Relaxed point defects in PtGeS (Pca21)

Each is one defect in a periodic cell, named by the atoms that it adds and removes. Nearby atoms may have rearranged, and its site needn't be the most stable one. Unless it was free, the lattice is the bulk crystal's, which may come from another functional.

One Pt vacancy (Ge36Pt35S36, charge -3, atomic moments summing to 0.8 μB), relaxed in r2SCAN:
107
Lattice="0 -5.9357 11.737 11.7922 0 -5.8685 5.8961 11.8713 0" pbc="T T T"
Ge 14.075 6.735 -5.212
Ge 17.141 11.246 -5.173
S 11.084 2.167 -3.606
S 14.053 3.783 -3.599
S 14.079 9.729 -3.596
Pt 8.835 1.492 -2.924
Pt 11.766 4.449 -2.935
Pt 14.724 7.426 -2.938
Pt 11.774 10.398 -2.942
Pt 17.664 10.378 -2.934
Ge 9.527 -0.774 -2.275
Ge 6.574 0.793 -2.277
Ge 12.407 0.806 -2.308
Ge 9.519 5.15 -2.274
Ge 12.465 6.712 -2.277
S 6.564 3.779 -0.653
S 12.468 3.777 -0.652
S 9.529 8.063 -0.663
S 6.573 9.699 -0.656
S 12.458 9.723 -0.656
S 3.591 2.147 -0.65
S 9.517 2.155 -0.637
S 15.42 8.107 -0.648
Pt 8.863 -1.475 -0.007
Pt 5.898 1.482 -0.007
Pt 11.81 1.481 -0.006
Pt 8.866 4.45 0
Pt 2.958 4.474 -0.013
Pt 14.763 4.463 0.007
Pt 5.924 7.411 -0.006
Pt 11.816 7.416 -0.012
Pt 8.863 10.376 -0.022
Ge 2.079 0.716 0.594
Ge 5.2 -0.773 0.659
Ge 11.133 -0.787 0.669
Ge 8.165 0.78 0.662
Ge 5.219 5.155 0.666
Ge 11.134 5.154 0.664
Ge 8.18 6.71 0.659
Ge 14.082 6.726 0.677
S 11.143 -3.788 2.314
S 8.167 -2.149 2.277
S 5.197 2.152 2.268
S 11.117 2.157 2.283
S 8.167 3.78 2.286
S 14.081 3.795 2.295
S 5.229 8.097 2.28
S 11.12 8.089 2.278
S 8.164 9.705 2.268
Pt 5.862 -1.474 2.923
Pt 11.783 -1.458 2.938
Pt 2.88 1.474 2.886
Pt 8.818 1.48 2.931
Pt 14.73 1.484 2.93
Pt 5.873 4.457 2.932
Pt 11.774 4.459 2.933
Pt 8.826 7.417 2.928
Pt 14.719 7.431 2.943
Ge 3.587 -0.768 3.582
Ge 9.518 -0.781 3.594
Ge 6.548 0.788 3.594
Ge 12.468 0.792 3.609
Ge 3.608 5.155 3.6
Ge 9.516 5.159 3.602
Ge 15.448 5.188 3.624
Ge 6.56 6.723 3.609
Ge 12.474 6.721 3.607
S 9.541 -3.744 5.195
S 12.489 -2.153 5.184
S 6.559 -2.148 5.209
S 3.63 2.173 5.216
S 9.515 2.157 5.218
S 15.431 2.185 5.221
S 6.561 3.787 5.221
S 12.46 3.784 5.209
S 9.516 8.095 5.217
S 0.69 -2.168 5.251
Pt 5.932 -4.448 5.863
Pt 2.968 -1.476 5.871
Pt 8.864 -1.484 5.852
Pt 5.917 1.476 5.868
Pt 11.804 1.487 5.87
Pt 8.865 4.461 5.864
Pt 14.816 4.498 5.882
Pt 5.923 7.418 5.882
Ge 8.241 -5.103 6.505
Ge 5.23 -0.78 6.531
Ge 11.159 -0.823 6.496
Ge 2.282 0.791 6.521
Ge 8.183 0.77 6.531
Ge 11.138 5.164 6.529
Ge 5.233 5.167 6.562
Ge 8.177 6.715 6.553
S 5.266 -3.76 8.13
S 2.284 -2.151 8.15
S 8.179 -2.152 8.145
S 5.219 2.133 8.134
S 11.121 2.155 8.144
S 8.173 3.787 8.145
Pt 2.946 -4.442 8.776
Pt 5.894 -1.479 8.796
Pt 8.83 1.477 8.796
Pt 5.895 4.479 8.807
Ge 3.627 -0.78 9.466
Ge 6.568 0.786 9.463
Ge 9.513 5.172 9.458
Ge 6.631 6.742 9.632
